Relaxed structures from a DFT study of Ta at the coincidence interface of Ru(0001) with N-terminated TiN(111)

They can include metastable forms and reference structures, such as a clean host or a free molecule. Learned potentials proposed many of the starting structures, and made any amorphous part.

A periodic cell (N52Ru95TaTi39), relaxed in r2SCAN with the first 42 atoms held:
187
Lattice="10.8172 0 0 -5.4086 9.368 0 0 0 21.232" pbc="T T T"
Ti 9.142 0.447 17.533
Ti 2.053 4.12 17.533
Ti -0.006 6.266 17.526
Ti 2.904 6.96 17.526
Ti -2.039 8.423 17.533
Ti 0.849 9.133 17.526
Ti 4.146 1.973 17.613
Ti 7.047 2.635 17.568
Ti -0.863 3.334 17.613
Ti 4.995 4.84 17.568
Ti -2.886 5.515 17.568
Ti 5.872 7.684 17.613
Ti 1.249 1.207 17.658
N 6.658 4.33 18.434
N 5.812 1.442 18.498
N 8.687 2.13 18.496
N 3.737 3.673 18.496
N -1.236 5.042 18.498
N 4.58 6.506 18.498
N -3.269 7.188 18.496
N 1.652 5.78 18.646
N -0.401 7.94 18.646
N 2.496 8.638 18.646
N 2.963 0.699 18.653
N 0.832 2.946 18.653
N 5.36 9.345 18.653
Ru 1.287 4.35 20.306
Ru -1.457 8.971 20.306
Ru 3.917 9.037 20.306
Ru 2.669 1.918 20.371
Ru 5.381 1.933 20.412
Ru 8.085 2.048 20.424
Ru -0.076 2.082 20.371
Ru 3.967 4.235 20.424
Ru 6.658 4.33 20.426
Ru -1.445 4.423 20.412
Ru 2.571 6.641 20.393
Ru 5.22 6.634 20.412
Ru -2.897 6.708 20.424
Ru -0.116 6.714 20.393
Ru -4.254 8.991 20.371
Ru 1.291 9.004 20.393
Ru 2.585 0.433 1.209
Ru 5.287 0.429 1.221
Ru 8.005 0.445 1.221
Ru -0.115 0.452 1.208
Ru -1.446 2.79 1.238
Ru 1.25 2.782 1.209
Ru 3.944 2.765 1.24
Ru 6.653 2.788 1.249
Ru -2.822 5.127 1.246
Ru -0.094 5.122 1.222
Ru 2.594 5.121 1.213
Ru 5.298 5.12 1.248
Ru -4.182 7.478 1.237
Ru -1.468 7.469 1.209
Ru 1.242 7.465 1.208
Ru 3.939 7.482 1.22
Ru 1.241 4.36 3.345
Ru -2.829 6.7 3.349
Ru -0.121 6.703 3.337
Ru -1.475 9.036 3.338
Ru 1.236 9.046 3.343
Ru 3.933 9.048 3.345
Ru -0.117 2.021 3.365
Ru 2.587 2.011 3.355
Ru 5.298 2.011 3.365
Ru 7.997 2.02 3.356
Ru -1.469 4.372 3.353
Ru 3.941 4.357 3.355
Ru 6.641 4.363 3.358
Ru 2.586 6.702 3.35
Ru 5.281 6.697 3.355
Ru -4.182 9.043 3.354
Ru -0.13 0.473 5.497
Ru 2.575 0.483 5.493
Ru 5.275 0.479 5.506
Ru 7.981 0.476 5.537
Ru -1.477 2.818 5.487
Ru 1.216 2.817 5.499
Ru 3.917 2.826 5.496
Ru 6.62 2.832 5.492
Ru -2.832 5.158 5.496
Ru -0.125 5.16 5.516
Ru 2.572 5.169 5.515
Ru 5.283 5.17 5.506
Ru -4.183 7.503 5.499
Ru -1.475 7.499 5.505
Ru 1.228 7.498 5.502
Ru 3.924 7.502 5.513
Ru -0.145 2.043 7.606
Ru 2.561 2.056 7.605
Ru 5.266 2.068 7.618
Ru 7.952 2.066 7.617
Ru -1.493 4.404 7.64
Ru 1.223 4.389 7.618
Ru 3.938 4.414 7.628
Ru -2.836 6.71 7.638
Ru -0.119 6.743 7.649
Ru -4.184 9.076 7.6
Ru -1.504 9.07 7.597
Ru 1.219 9.082 7.642
Ru 3.905 9.087 7.643
Ru 6.624 4.412 7.659
Ru 5.272 6.739 7.657
Ru 2.566 6.769 7.663
Ru 5.24 0.568 9.648
Ru -0.085 0.442 9.664
Ru 2.605 0.535 9.658
Ru -1.5 2.785 9.667
Ru 1.161 2.818 9.66
Ru 3.858 2.929 9.674
Ru 6.504 2.867 9.739
Ru -0.155 5.152 9.696
Ru 2.506 5.224 9.684
Ru -4.094 7.542 9.689
Ru -1.437 7.547 9.69
Ru 3.944 7.515 9.741
Ru -2.776 5.132 9.792
Ru 5.244 5.28 9.78
Ru 1.201 7.548 9.779
Ta 7.925 0.613 9.984
N 6.671 4.294 11.33
N 6.013 1.34 11.43
N 8.733 2.022 11.528
N -1.22 5.043 11.479
N 1.69 5.74 11.515
N 4.567 6.455 11.487
N -0.346 7.885 11.471
N 2.514 8.552 11.466
N 2.944 0.662 11.626
N 0.879 2.87 11.638
N 3.774 3.525 11.599
N -3.321 7.215 11.552
N 5.387 9.348 11.625
Ti 4.63 0.187 12.524
Ti -0.381 1.672 12.508
Ti 2.535 2.341 12.51
Ti 5.472 3.026 12.473
Ti 8.378 3.815 12.477
Ti 0.455 4.563 12.535
Ti 3.347 5.216 12.525
Ti 6.253 5.962 12.485
Ti -1.653 6.728 12.52
Ti -3.755 8.867 12.512
Ti 1.273 7.397 12.604
Ti 4.18 8.106 12.589
Ti 7.533 0.911 12.737
N 4.197 1.898 13.837
N 7.088 2.625 13.824
N -0.835 3.331 13.829
N 5.024 4.777 13.808
N -2.898 5.489 13.79
N 0.007 6.213 13.83
N 2.935 6.931 13.843
N 5.848 7.654 13.844
N -2.051 8.388 13.843
N 9.19 0.442 13.886
N 1.267 1.177 13.889
N 2.092 4.062 13.86
N 0.843 9.096 13.851
Ti 3.764 3.591 15.034
Ti 6.677 4.286 14.989
Ti -1.222 5.029 15.025
Ti 1.687 5.764 15.049
Ti 4.584 6.479 15.047
Ti -3.311 7.18 15.029
Ti -0.379 7.901 15.032
Ti 2.934 0.702 15.064
Ti 5.827 1.402 15.053
Ti 8.756 2.14 15.062
Ti 0.839 2.865 15.071
Ti 2.493 8.61 15.074
Ti 5.415 9.35 15.075
N 5.413 3.11 16.215
N 8.338 3.835 16.214
N 3.336 5.267 16.239
N 6.257 5.996 16.207
N -1.655 6.721 16.234
N 4.582 0.228 16.259
N 7.503 0.946 16.252
N -0.388 1.674 16.294
N 2.499 2.383 16.28
N 0.424 4.556 16.253
N 1.253 7.432 16.271
N 4.175 8.15 16.265
N -3.734 8.886 16.281

A periodic cell (N52Ru95TaTi39), relaxed in r2SCAN with the first 42 atoms held:
187
Lattice="10.8172 0 0 -5.4086 9.368 0 0 0 21.232" pbc="T T T"
Ti 9.142 0.447 17.533
Ti 2.053 4.12 17.533
Ti -0.006 6.266 17.526
Ti 2.904 6.96 17.526
Ti -2.039 8.423 17.533
Ti 0.849 9.133 17.526
Ti 4.146 1.973 17.613
Ti 7.047 2.635 17.568
Ti -0.863 3.334 17.613
Ti 4.995 4.84 17.568
Ti -2.886 5.515 17.568
Ti 5.872 7.684 17.613
Ti 1.249 1.207 17.658
N 6.658 4.33 18.434
N 5.812 1.442 18.498
N 8.687 2.13 18.496
N 3.737 3.673 18.496
N -1.236 5.042 18.498
N 4.58 6.506 18.498
N -3.269 7.188 18.496
N 1.652 5.78 18.646
N -0.401 7.94 18.646
N 2.496 8.638 18.646
N 2.963 0.699 18.653
N 0.832 2.946 18.653
N 5.36 9.345 18.653
Ru 1.287 4.35 20.306
Ru -1.457 8.971 20.306
Ru 3.917 9.037 20.306
Ru 2.669 1.918 20.371
Ru 5.381 1.933 20.412
Ru 8.085 2.048 20.424
Ru -0.076 2.082 20.371
Ru 3.967 4.235 20.424
Ru 6.658 4.33 20.426
Ru -1.445 4.423 20.412
Ru 2.571 6.641 20.393
Ru 5.22 6.634 20.412
Ru -2.897 6.708 20.424
Ru -0.116 6.714 20.393
Ru -4.254 8.991 20.371
Ru 1.291 9.004 20.393
Ru -0.106 0.432 1.218
Ru 2.595 0.416 1.207
Ru 5.295 0.413 1.221
Ru 8.015 0.428 1.209
Ru 3.95 2.748 1.239
Ru -1.44 2.772 1.239
Ru 1.261 2.763 1.207
Ru 6.663 2.77 1.249
Ru -2.814 5.108 1.248
Ru -0.087 5.104 1.218
Ru 2.602 5.102 1.211
Ru 5.308 5.101 1.249
Ru 1.249 7.449 1.205
Ru -4.174 7.459 1.238
Ru -1.458 7.452 1.208
Ru 3.95 7.463 1.222
Ru 1.257 4.325 3.337
Ru -2.807 6.66 3.348
Ru -0.105 6.664 3.337
Ru 2.602 6.658 3.336
Ru -1.452 8.998 3.336
Ru 1.25 9.005 3.336
Ru 3.949 9.01 3.34
Ru -0.099 1.983 3.355
Ru 2.605 1.973 3.362
Ru 5.315 1.974 3.357
Ru 8.012 1.984 3.358
Ru -1.454 4.334 3.354
Ru 3.959 4.316 3.355
Ru 6.659 4.32 3.362
Ru 5.296 6.657 3.36
Ru -4.163 9.005 3.355
Ru -0.101 0.411 5.504
Ru 2.61 0.427 5.481
Ru 5.303 0.418 5.516
Ru 8.001 0.422 5.492
Ru -1.466 2.752 5.484
Ru 1.254 2.759 5.482
Ru 3.95 2.759 5.504
Ru 6.651 2.759 5.512
Ru -2.808 5.088 5.504
Ru -0.102 5.095 5.514
Ru 2.603 5.101 5.507
Ru 5.314 5.102 5.509
Ru -4.157 7.429 5.476
Ru -1.45 7.44 5.508
Ru 1.249 7.441 5.504
Ru 3.963 7.431 5.501
Ru -0.107 1.971 7.579
Ru 2.59 1.972 7.614
Ru 7.993 1.976 7.64
Ru -1.464 4.308 7.642
Ru 1.259 4.312 7.606
Ru 3.977 4.329 7.636
Ru -2.8 6.628 7.617
Ru -0.09 6.649 7.644
Ru 2.601 6.662 7.635
Ru 5.317 6.655 7.649
Ru -4.144 8.993 7.582
Ru -1.456 8.995 7.612
Ru 1.239 8.99 7.636
Ru 3.949 8.999 7.586
Ru 5.309 1.977 7.66
Ru 6.661 4.309 7.682
Ru 7.979 0.348 9.688
Ru 5.295 0.423 9.721
Ru 2.647 0.473 9.664
Ru -1.508 2.651 9.692
Ru 1.2 2.769 9.663
Ru 3.88 2.84 9.69
Ru -0.134 5.058 9.698
Ru 2.564 5.131 9.694
Ru -4.033 7.416 9.682
Ru 1.259 7.431 9.717
Ru 4 7.401 9.703
Ru -1.405 7.455 9.679
Ta -0.058 0.348 9.759
Ru 6.593 2.69 9.807
Ru -2.731 5.048 9.79
Ru 5.323 5.174 9.784
N 6.665 4.33 11.301
N 5.85 1.435 11.477
N -1.236 5.095 11.477
N 1.648 5.8 11.463
N 4.537 6.494 11.49
N -0.393 7.954 11.458
N 2.479 8.646 11.49
N 2.929 0.699 11.636
N 8.794 2.178 11.603
N 0.855 2.906 11.645
N 3.727 3.588 11.573
N -3.346 7.247 11.588
N -0.028 0.062 11.712
Ti 7.531 0.977 12.527
Ti 2.512 2.385 12.51
Ti 5.419 3.104 12.498
Ti 8.351 3.894 12.489
Ti 0.428 4.607 12.547
Ti 3.299 5.269 12.537
Ti 6.2 6.029 12.486
Ti -1.666 6.777 12.536
Ti -3.746 8.898 12.529
Ti 4.607 0.236 12.56
Ti -0.401 1.765 12.614
Ti 1.248 7.463 12.575
Ti 4.118 8.167 12.554
N 4.172 1.944 13.847
N 7.069 2.663 13.812
N 5.003 4.818 13.805
N -2.916 5.528 13.809
N -0.003 6.261 13.827
N 2.916 6.976 13.83
N 0.835 9.145 13.833
N 9.147 0.483 13.876
N 1.257 1.217 13.917
N -0.842 3.393 13.862
N 2.075 4.101 13.858
N 5.828 7.685 13.855
N -2.073 8.425 13.857
Ti 5.822 1.434 15.041
Ti 3.748 3.626 15.038
Ti 6.658 4.336 15.002
Ti -1.227 5.057 15.037
Ti 1.669 5.808 15.043
Ti 4.565 6.506 15.038
Ti -3.319 7.208 15.042
Ti -0.402 7.92 15.047
Ti 2.472 8.656 15.044
Ti 0.002 0 15.089
Ti 2.919 0.74 15.077
Ti 8.719 2.171 15.055
Ti 0.838 2.906 15.09
N 7.492 0.968 16.245
N 5.407 3.131 16.211
N 8.323 3.854 16.216
N 3.324 5.292 16.239
N 6.241 6.018 16.212
N -1.662 6.744 16.242
N 4.582 0.25 16.258
N -0.403 1.691 16.29
N 2.493 2.403 16.29
N 0.417 4.58 16.261
N 1.248 7.456 16.266
N 4.16 8.173 16.258
N -3.747 8.907 16.288

A periodic cell (N52Ru95TaTi39), relaxed in r2SCAN with the first 42 atoms held:
187
Lattice="10.8172 0 0 -5.4086 9.368 0 0 0 21.232" pbc="T T T"
Ti 9.142 0.447 17.533
Ti 2.053 4.12 17.533
Ti -0.006 6.266 17.526
Ti 2.904 6.96 17.526
Ti -2.039 8.423 17.533
Ti 0.849 9.133 17.526
Ti 4.146 1.973 17.613
Ti 7.047 2.635 17.568
Ti -0.863 3.334 17.613
Ti 4.995 4.84 17.568
Ti -2.886 5.515 17.568
Ti 5.872 7.684 17.613
Ti 1.249 1.207 17.658
N 6.658 4.33 18.434
N 5.812 1.442 18.498
N 8.687 2.13 18.496
N 3.737 3.673 18.496
N -1.236 5.042 18.498
N 4.58 6.506 18.498
N -3.269 7.188 18.496
N 1.652 5.78 18.646
N -0.401 7.94 18.646
N 2.496 8.638 18.646
N 2.963 0.699 18.653
N 0.832 2.946 18.653
N 5.36 9.345 18.653
Ru 1.287 4.35 20.306
Ru -1.457 8.971 20.306
Ru 3.917 9.037 20.306
Ru 2.669 1.918 20.371
Ru 5.381 1.933 20.412
Ru 8.085 2.048 20.424
Ru -0.076 2.082 20.371
Ru 3.967 4.235 20.424
Ru 6.658 4.33 20.426
Ru -1.445 4.423 20.412
Ru 2.571 6.641 20.393
Ru 5.22 6.634 20.412
Ru -2.897 6.708 20.424
Ru -0.116 6.714 20.393
Ru -4.254 8.991 20.371
Ru 1.291 9.004 20.393
Ru -0.109 0.437 1.208
Ru 2.592 0.419 1.209
Ru 5.292 0.413 1.219
Ru 8.011 0.429 1.21
Ru -1.442 2.777 1.24
Ru 1.257 2.767 1.209
Ru 3.949 2.752 1.239
Ru -0.088 5.109 1.219
Ru 2.598 5.106 1.21
Ru -4.176 7.462 1.24
Ru -1.461 7.456 1.21
Ru 1.247 7.453 1.208
Ru 3.944 7.47 1.219
Ru 6.659 2.777 1.252
Ru -2.818 5.111 1.252
Ru 5.307 5.104 1.252
Ru 5.301 1.979 3.347
Ru 8.015 1.992 3.347
Ru -1.453 4.333 3.347
Ru 1.25 4.33 3.341
Ru 3.949 4.318 3.348
Ru -2.821 6.676 3.348
Ru -0.109 6.672 3.339
Ru 2.596 6.669 3.339
Ru 5.294 6.675 3.346
Ru -1.461 9.007 3.341
Ru 1.247 9.013 3.34
Ru 3.945 9.017 3.34
Ru -0.104 1.99 3.357
Ru 2.599 1.981 3.358
Ru 6.654 4.329 3.382
Ru -4.17 9.014 3.357
Ru -0.11 0.422 5.496
Ru 2.595 0.43 5.497
Ru 5.295 0.429 5.519
Ru 7.999 0.421 5.509
Ru 6.644 2.75 5.491
Ru -1.468 2.766 5.498
Ru 1.236 2.769 5.497
Ru 3.946 2.771 5.498
Ru -2.797 5.116 5.493
Ru -0.112 5.108 5.517
Ru 2.589 5.115 5.508
Ru 5.283 5.125 5.491
Ru -4.166 7.45 5.497
Ru -1.457 7.453 5.509
Ru 1.24 7.452 5.514
Ru 3.947 7.454 5.518
Ru -0.117 1.981 7.606
Ru 2.59 1.992 7.608
Ru 8.003 1.977 7.641
Ru 1.244 4.33 7.622
Ru 3.932 4.33 7.641
Ru -2.812 6.681 7.636
Ru -4.164 9.01 7.607
Ru -1.467 9.006 7.625
Ru 3.938 9.016 7.625
Ru 5.276 1.971 7.664
Ru -1.442 4.316 7.654
Ta 6.646 4.328 7.679
Ru -0.107 6.665 7.657
Ru 2.591 6.68 7.656
Ru 5.291 6.695 7.66
Ru 1.23 9.007 7.657
Ru -0.082 0.377 9.659
Ru 5.283 0.445 9.725
Ru 7.988 0.367 9.699
Ru 2.617 0.475 9.659
Ru -1.503 2.663 9.694
Ru 1.183 2.768 9.659
Ru 3.871 2.852 9.694
Ru -0.144 5.085 9.72
Ru 2.54 5.148 9.699
Ru 1.232 7.449 9.739
Ru 3.969 7.449 9.725
Ru -4.063 7.47 9.694
Ru -1.419 7.467 9.701
Ru 6.597 2.706 9.839
Ru -2.765 5.08 9.8
Ru 5.267 5.182 9.827
N 6.661 4.328 11.293
N 5.838 1.42 11.493
N -1.213 5.082 11.506
N 1.659 5.797 11.486
N 4.551 6.502 11.496
N -0.381 7.941 11.473
N 2.492 8.633 11.481
N 10.787 0.024 11.633
N 2.922 0.691 11.632
N 8.774 2.176 11.586
N 0.868 2.912 11.635
N 3.739 3.58 11.585
N -3.334 7.24 11.578
Ti 7.526 0.959 12.541
Ti -0.391 1.719 12.511
Ti 2.518 2.378 12.51
Ti 5.425 3.086 12.507
Ti 8.365 3.891 12.496
Ti 3.311 5.271 12.539
Ti 6.206 6.028 12.497
Ti -1.659 6.769 12.545
Ti -3.773 8.898 12.507
Ti 4.599 0.225 12.566
Ti 0.44 4.6 12.56
Ti 1.255 7.457 12.585
Ti 4.135 8.175 12.563
N 7.072 2.658 13.811
N 5.007 4.814 13.81
N -2.91 5.524 13.809
N 0.002 6.254 13.837
N 2.92 6.97 13.837
N 5.833 7.685 13.85
N 0.839 9.14 13.836
N 9.158 0.481 13.861
N 1.253 1.209 13.899
N 4.171 1.936 13.852
N -0.835 3.373 13.853
N 2.08 4.094 13.862
N -2.069 8.42 13.86
Ti 5.824 1.43 15.045
Ti 8.73 2.166 15.04
Ti 3.75 3.621 15.041
Ti 6.662 4.331 15.004
Ti -1.227 5.058 15.043
Ti 1.675 5.8 15.046
Ti 4.568 6.506 15.043
Ti -3.316 7.208 15.039
Ti -0.392 7.917 15.048
Ti 2.474 8.649 15.047
Ti 0.002 0.001 15.076
Ti 2.923 0.73 15.076
Ti 0.83 2.895 15.076
N 7.497 0.966 16.243
N 5.409 3.128 16.214
N 8.328 3.85 16.214
N 3.327 5.289 16.242
N 6.244 6.016 16.213
N -1.66 6.739 16.242
N 4.581 0.248 16.259
N -0.401 1.688 16.286
N 2.492 2.399 16.286
N 0.419 4.573 16.258
N 1.251 7.454 16.269
N 4.162 8.173 16.258
N -3.747 8.906 16.286

A slab (N52Ru96TaTi39), relaxed in r2SCAN with the first 42 atoms held:
188
Lattice="10.8172 0 0 -5.4086 9.368 0 0 0 32.32" pbc="T T F"
Ti 9.144 0.447 12.426
Ti 2.055 4.119 12.426
Ti -0.004 6.265 12.419
Ti 2.906 6.959 12.419
Ti -2.037 8.423 12.426
Ti 0.85 9.132 12.419
Ti 4.148 1.972 12.506
Ti 7.049 2.635 12.461
Ti -0.861 3.333 12.506
Ti 4.997 4.84 12.461
Ti -2.885 5.514 12.461
Ti 5.874 7.683 12.506
Ti 1.251 1.207 12.551
N 6.66 4.33 13.327
N 5.814 1.442 13.391
N 8.689 2.129 13.389
N 3.739 3.672 13.389
N -1.234 5.041 13.391
N 4.582 6.506 13.391
N -3.267 7.187 13.389
N 2.965 0.698 13.546
N 0.834 2.946 13.546
N 1.654 5.78 13.539
N -0.399 7.939 13.539
N 2.498 8.637 13.539
N 5.362 9.345 13.546
Ru 1.289 4.349 15.199
Ru -1.455 8.971 15.199
Ru 3.919 9.037 15.199
Ru 2.671 1.917 15.264
Ru 5.382 1.933 15.306
Ru 8.087 2.047 15.318
Ru -0.074 2.081 15.264
Ru 3.969 4.234 15.318
Ru 6.66 4.33 15.319
Ru -1.444 4.422 15.306
Ru 2.573 6.64 15.287
Ru 5.222 6.634 15.306
Ru -2.895 6.707 15.318
Ru -0.114 6.713 15.287
Ru -4.252 8.99 15.264
Ru 1.293 9.004 15.287
Ta 0.001 6.247 5.397
N -1.156 5.135 6.35
N 1.547 5.801 6.343
N -0.383 7.812 6.34
N 0.007 0.01 6.483
N 2.938 0.713 6.492
N 5.812 1.429 6.476
N 8.743 2.198 6.484
N 0.833 2.907 6.542
N 3.734 3.63 6.48
N 6.685 4.329 6.474
N 4.556 6.478 6.481
N -3.303 7.209 6.536
N 2.487 8.643 6.526
Ti 5.411 3.129 7.248
Ti 4.573 0.279 7.324
Ti 7.487 0.997 7.263
Ti -0.427 1.67 7.286
Ti 2.529 2.394 7.278
Ti 8.297 3.83 7.315
Ti 3.366 5.281 7.318
Ti 6.22 5.997 7.264
Ti 4.186 8.178 7.276
Ti -3.754 8.915 7.287
Ti -1.805 6.777 7.544
Ti 1.361 7.557 7.536
Ti 0.459 4.42 7.55
N 4.157 1.924 8.729
N 7.086 2.653 8.724
N -0.833 3.376 8.75
N 4.994 4.812 8.722
N -2.908 5.525 8.742
N 2.912 6.96 8.732
N 0.827 9.138 8.731
N 9.174 0.5 8.772
N 1.258 1.191 8.793
N 2.086 4.09 8.751
N 0.002 6.25 8.8
N 5.816 7.702 8.772
N -2.065 8.417 8.751
Ti 2.918 0.688 9.94
Ti 5.849 1.42 9.909
Ti 8.773 2.179 9.919
Ti 3.714 3.585 9.914
Ti 6.644 4.365 9.889
Ti 4.53 6.531 9.914
Ti 2.495 8.662 9.942
Ti 0.006 0.004 9.95
Ti 0.842 2.866 9.978
Ti -1.21 5.066 9.98
Ti 1.647 5.788 9.972
Ti -3.339 7.223 9.955
Ti -0.392 7.904 9.971
N 4.584 0.251 11.137
N 7.497 0.979 11.13
N 5.406 3.126 11.088
N 8.318 3.847 11.101
N 3.333 5.284 11.121
N 6.232 6.012 11.11
N -1.671 6.737 11.145
N -0.403 1.68 11.185
N 2.507 2.388 11.181
N 0.423 4.558 11.163
N 1.261 7.459 11.164
N 4.173 8.178 11.152
N -3.753 8.909 11.186
Ru -0.104 0.439 17.335
Ru 2.595 0.419 17.335
Ru 5.295 0.415 17.346
Ru 8.016 0.431 17.337
Ru 1.261 2.766 17.337
Ru -0.084 5.107 17.346
Ru 2.603 5.105 17.335
Ru -1.459 7.456 17.336
Ru 1.251 7.453 17.333
Ru 3.95 7.47 17.345
Ru -1.436 2.776 17.364
Ru 3.952 2.751 17.363
Ru 6.664 2.775 17.373
Ru -2.813 5.112 17.373
Ru 5.31 5.104 17.373
Ru -4.173 7.465 17.363
Ru -0.095 1.992 19.491
Ru 2.605 1.981 19.49
Ru 5.314 1.985 19.485
Ru 8.016 1.995 19.484
Ru -1.453 4.338 19.484
Ru 1.258 4.328 19.471
Ru 3.959 4.323 19.485
Ru 6.66 4.331 19.494
Ru -2.813 6.673 19.484
Ru -0.104 6.672 19.465
Ru 2.605 6.67 19.466
Ru 5.302 6.669 19.484
Ru -4.164 9.016 19.49
Ru -1.459 9.01 19.471
Ru 1.253 9.017 19.465
Ru 3.955 9.021 19.471
Ru -0.103 0.427 21.641
Ru 2.604 0.428 21.64
Ru 5.307 0.425 21.636
Ru 8.011 0.425 21.632
Ru -1.452 2.77 21.634
Ru 1.25 2.772 21.64
Ru 3.953 2.769 21.634
Ru 6.659 2.769 21.639
Ru -2.805 5.114 21.639
Ru -0.1 5.115 21.637
Ru 2.599 5.114 21.632
Ru 5.304 5.113 21.639
Ru -4.159 7.456 21.634
Ru -1.451 7.457 21.632
Ru 1.25 7.454 21.625
Ru 3.951 7.456 21.636
Ru -0.103 1.989 23.771
Ru 2.6 1.989 23.771
Ru 5.304 1.989 23.768
Ru 8.011 1.989 23.768
Ru -1.455 4.331 23.769
Ru 1.249 4.332 23.766
Ru 3.952 4.331 23.768
Ru 6.657 4.332 23.77
Ru -2.808 6.675 23.768
Ru -0.103 6.675 23.767
Ru 2.6 6.673 23.767
Ru 5.305 6.674 23.769
Ru -4.16 9.016 23.771
Ru -1.456 9.015 23.766
Ru 1.25 9.015 23.767
Ru 3.953 9.015 23.766
Ru -0.102 0.429 25.817
Ru 2.601 0.43 25.816
Ru 5.308 0.426 25.813
Ru 8.01 0.427 25.814
Ru -1.454 2.771 25.813
Ru 1.249 2.77 25.816
Ru 3.954 2.769 25.813
Ru 6.658 2.769 25.812
Ru -2.806 5.114 25.812
Ru -0.102 5.116 25.814
Ru 2.601 5.113 25.813
Ru 5.305 5.113 25.812
Ru -4.16 7.454 25.813
Ru -1.454 7.455 25.814
Ru 1.249 7.454 25.811
Ru 3.95 7.453 25.814
